Relaxed structures: P63/mmc MoSe2(0001) on Pm-3m CsCl(110)

10 cells of MoSe2(0001) on 4 of CsCl(110), with [1-100] along [1-10]; the film is strained by +0.9% and −1.1% in the plane and +0.4% along its normal. The learned potential PET-MAD placed the film on the substrate, for up to three pairs of terminations. DFT then relaxed up to 6 Å on each side of the interface, with the rest of the substrate held and the rest of the film rigid, and the same atoms of each slab alone.

The interface (28 Cl, 28 Cs, 40 Mo and 80 Se atoms), relaxed in r2SCAN+rVV10:
176
Lattice="0 5.7877 0 -16.3699 0 0 0 0 57.6" pbc="T T F"
Cs -16.366 -0.001 6.866
Cs -12.274 -0.001 6.866
Cs -8.181 -0.001 6.866
Cs -4.089 -0.001 6.866
Cl -14.323 2.89 6.886
Cl -10.231 2.89 6.886
Cl -6.138 2.89 6.886
Cl -2.046 2.89 6.886
Cl -14.326 0.001 9.733
Cl -10.234 0.001 9.733
Cl -6.141 0.001 9.733
Cl -2.049 0.001 9.733
Cs -16.362 2.9 9.754
Cs -12.27 2.9 9.754
Cs -8.177 2.9 9.754
Cs -4.085 2.9 9.754
Cs -12.277 0 12.665
Cs -8.185 0 12.665
Cs -4.092 0 12.665
Cs 0 0 12.665
Cl -14.324 2.894 12.665
Cl -10.231 2.894 12.665
Cl -6.139 2.894 12.665
Cl -2.046 2.894 12.665
Cl -14.324 0 15.559
Cl -10.231 0 15.559
Cl -6.139 0 15.559
Cl -2.046 0 15.559
Cs -12.277 2.894 15.559
Cs -8.185 2.894 15.559
Cs -4.092 2.894 15.559
Cs 0 2.894 15.559
Cs -12.277 0 18.453
Cs -8.185 0 18.453
Cs -4.092 0 18.453
Cs 0 0 18.453
Cl -14.324 2.894 18.453
Cl -10.231 2.894 18.453
Cl -6.139 2.894 18.453
Cl -2.046 2.894 18.453
Cl -6.137 0.011 21.372
Cl -2.047 0.01 21.372
Cs -12.279 2.863 21.362
Cs -8.183 2.889 21.364
Cs -4.092 2.914 21.366
Cs -0.001 2.887 21.363
Cl -14.325 5.765 21.37
Cl -10.231 5.767 21.37
Cs -4.09 0.063 24.209
Cl -14.326 2.838 24.25
Cl -10.225 2.84 24.25
Cl -6.135 2.932 24.249
Cl -2.047 2.93 24.249
Cs -12.276 5.711 24.196
Cs -8.175 5.783 24.203
Cs -0.005 5.779 24.203
Se -15.552 1.393 27.632
Se -12.284 1.403 27.64
Se -9.015 1.393 27.631
Se -5.74 1.377 27.618
Se -2.458 1.377 27.619
Se -13.919 4.298 27.628
Se -10.648 4.297 27.627
Se -7.375 4.279 27.623
Se -4.099 4.268 27.62
Se -0.822 4.279 27.623
Mo -13.921 0.426 29.296
Mo -10.646 0.425 29.296
Mo -7.373 0.415 29.287
Mo -4.098 0.407 29.281
Mo -0.824 0.415 29.287
Mo -15.555 3.317 29.282
Mo -12.283 3.325 29.287
Mo -9.012 3.316 29.281
Mo -5.737 3.302 29.273
Mo -2.46 3.303 29.274
Se -15.562 1.395 30.945
Se -12.283 1.402 30.949
Se -9.004 1.395 30.945
Se -5.732 1.384 30.937
Se -2.465 1.384 30.937
Se -13.922 4.289 30.946
Se -10.644 4.288 30.946
Se -7.368 4.278 30.937
Se -4.098 4.271 30.932
Se -0.828 4.278 30.938
Se -13.926 0.436 34.132
Se -10.652 0.436 34.132
Se -7.378 0.436 34.132
Se -4.104 0.436 34.132
Se -0.83 0.436 34.132
Se -15.563 3.33 34.132
Se -12.289 3.33 34.132
Se -9.015 3.33 34.132
Se -5.741 3.33 34.132
Se -2.467 3.33 34.132
Mo -15.563 1.407 35.792
Mo -12.289 1.407 35.792
Mo -9.015 1.407 35.792
Mo -5.741 1.407 35.792
Mo -2.467 1.407 35.792
Mo -13.926 4.301 35.792
Mo -10.652 4.301 35.792
Mo -7.378 4.301 35.792
Mo -4.104 4.301 35.792
Mo -0.83 4.301 35.792
Se -13.926 0.436 37.452
Se -10.652 0.436 37.452
Se -7.378 0.436 37.452
Se -4.104 0.436 37.452
Se -0.83 0.436 37.452
Se -15.563 3.329 37.452
Se -12.289 3.329 37.452
Se -9.015 3.329 37.452
Se -5.741 3.329 37.452
Se -2.467 3.329 37.452
Se -15.562 1.406 40.719
Se -12.289 1.406 40.719
Se -9.014 1.406 40.719
Se -5.74 1.406 40.719
Se -2.467 1.406 40.719
Se -13.925 4.3 40.719
Se -10.652 4.3 40.719
Se -7.378 4.3 40.719
Se -4.104 4.3 40.719
Se -0.83 4.3 40.719
Mo -13.926 0.435 42.379
Mo -10.652 0.435 42.379
Mo -7.378 0.435 42.379
Mo -4.104 0.435 42.379
Mo -0.83 0.435 42.379
Mo -15.563 3.329 42.379
Mo -12.289 3.329 42.379
Mo -9.015 3.329 42.379
Mo -5.741 3.329 42.379
Mo -2.467 3.329 42.379
Se -15.562 1.406 44.039
Se -12.289 1.406 44.039
Se -9.014 1.406 44.039
Se -5.74 1.406 44.039
Se -2.466 1.406 44.039
Se -13.925 4.3 44.039
Se -10.652 4.3 44.039
Se -7.378 4.3 44.039
Se -4.104 4.3 44.039
Se -0.829 4.3 44.039
Se -13.923 0.418 47.32
Se -10.649 0.418 47.32
Se -7.375 0.418 47.32
Se -4.101 0.418 47.32
Se -0.827 0.418 47.32
Se -15.56 3.312 47.32
Se -12.286 3.312 47.32
Se -9.012 3.312 47.32
Se -5.738 3.312 47.32
Se -2.464 3.312 47.32
Mo -15.56 1.391 48.969
Mo -12.286 1.391 48.969
Mo -9.012 1.391 48.969
Mo -5.738 1.391 48.969
Mo -2.464 1.391 48.969
Mo -13.923 4.285 48.969
Mo -10.649 4.285 48.969
Mo -7.375 4.285 48.969
Mo -4.101 4.285 48.969
Mo -0.827 4.285 48.969
Se -13.921 0.419 50.625
Se -10.647 0.419 50.625
Se -7.373 0.419 50.625
Se -4.099 0.419 50.625
Se -0.825 0.419 50.625
Se -15.558 3.313 50.625
Se -12.284 3.313 50.625
Se -9.01 3.313 50.625
Se -5.736 3.313 50.625
Se -2.462 3.313 50.625

The strained slab of P63/mmc MoSe2(0001) alone (40 Mo and 80 Se atoms), relaxed in r2SCAN+rVV10:
120
Lattice="0 5.7877 0 -16.3699 0 0 0 0 38.4" pbc="T T F"
Se -15.561 1.378 7.672
Se -12.287 1.378 7.672
Se -9.013 1.378 7.673
Se -5.739 1.378 7.673
Se -2.465 1.378 7.673
Se -13.924 4.271 7.672
Se -10.65 4.272 7.672
Se -7.376 4.272 7.673
Se -4.101 4.272 7.673
Se -0.828 4.272 7.672
Mo -13.924 0.406 9.329
Mo -10.65 0.406 9.329
Mo -7.376 0.406 9.329
Mo -4.101 0.406 9.329
Mo -0.828 0.406 9.329
Mo -15.561 3.3 9.329
Mo -12.287 3.3 9.329
Mo -9.013 3.3 9.329
Mo -5.739 3.3 9.329
Mo -2.465 3.3 9.329
Se -15.56 1.377 10.986
Se -12.287 1.377 10.986
Se -9.013 1.378 10.986
Se -5.738 1.378 10.986
Se -2.464 1.378 10.986
Se -13.924 4.271 10.986
Se -10.65 4.271 10.986
Se -7.376 4.271 10.986
Se -4.101 4.271 10.986
Se -0.827 4.271 10.986
Se -13.926 0.375 14.254
Se -10.652 0.375 14.254
Se -7.378 0.375 14.254
Se -4.104 0.375 14.254
Se -0.83 0.375 14.254
Se -15.563 3.268 14.254
Se -12.289 3.268 14.254
Se -9.015 3.268 14.254
Se -5.741 3.268 14.254
Se -2.467 3.268 14.254
Mo -15.563 1.345 15.914
Mo -12.289 1.345 15.914
Mo -9.015 1.345 15.914
Mo -5.741 1.345 15.914
Mo -2.467 1.345 15.914
Mo -13.926 4.239 15.914
Mo -10.652 4.239 15.914
Mo -7.378 4.239 15.914
Mo -4.104 4.239 15.914
Mo -0.83 4.239 15.914
Se -13.926 0.374 17.574
Se -10.652 0.374 17.574
Se -7.378 0.374 17.574
Se -4.104 0.374 17.574
Se -0.83 0.374 17.574
Se -15.563 3.268 17.574
Se -12.289 3.268 17.574
Se -9.015 3.268 17.574
Se -5.741 3.268 17.574
Se -2.467 3.268 17.574
Se -15.563 1.345 20.841
Se -12.289 1.345 20.841
Se -9.015 1.345 20.841
Se -5.741 1.345 20.841
Se -2.467 1.345 20.841
Se -13.926 4.239 20.841
Se -10.652 4.239 20.841
Se -7.378 4.239 20.841
Se -4.104 4.239 20.841
Se -0.83 4.239 20.841
Mo -13.926 0.374 22.501
Mo -10.652 0.374 22.501
Mo -7.378 0.374 22.501
Mo -4.104 0.374 22.501
Mo -0.83 0.374 22.501
Mo -15.563 3.268 22.501
Mo -12.289 3.268 22.501
Mo -9.015 3.268 22.501
Mo -5.741 3.268 22.501
Mo -2.467 3.268 22.501
Se -15.563 1.345 24.161
Se -12.289 1.345 24.161
Se -9.015 1.345 24.161
Se -5.741 1.345 24.161
Se -2.467 1.345 24.161
Se -13.926 4.239 24.161
Se -10.652 4.239 24.161
Se -7.378 4.239 24.161
Se -4.104 4.239 24.161
Se -0.83 4.239 24.161
Se -13.924 0.357 27.442
Se -10.65 0.357 27.442
Se -7.376 0.357 27.442
Se -4.102 0.357 27.442
Se -0.828 0.357 27.442
Se -15.56 3.251 27.442
Se -12.287 3.251 27.442
Se -9.013 3.251 27.442
Se -5.739 3.251 27.442
Se -2.465 3.251 27.442
Mo -15.56 1.33 29.091
Mo -12.286 1.33 29.091
Mo -9.012 1.33 29.091
Mo -5.738 1.33 29.091
Mo -2.464 1.33 29.091
Mo -13.923 4.224 29.091
Mo -10.649 4.224 29.091
Mo -7.375 4.224 29.091
Mo -4.101 4.224 29.091
Mo -0.827 4.224 29.091
Se -13.921 0.358 30.747
Se -10.647 0.358 30.747
Se -7.373 0.358 30.747
Se -4.099 0.358 30.747
Se -0.825 0.358 30.747
Se -15.558 3.252 30.747
Se -12.284 3.252 30.747
Se -9.01 3.252 30.747
Se -5.736 3.252 30.747
Se -2.462 3.252 30.747
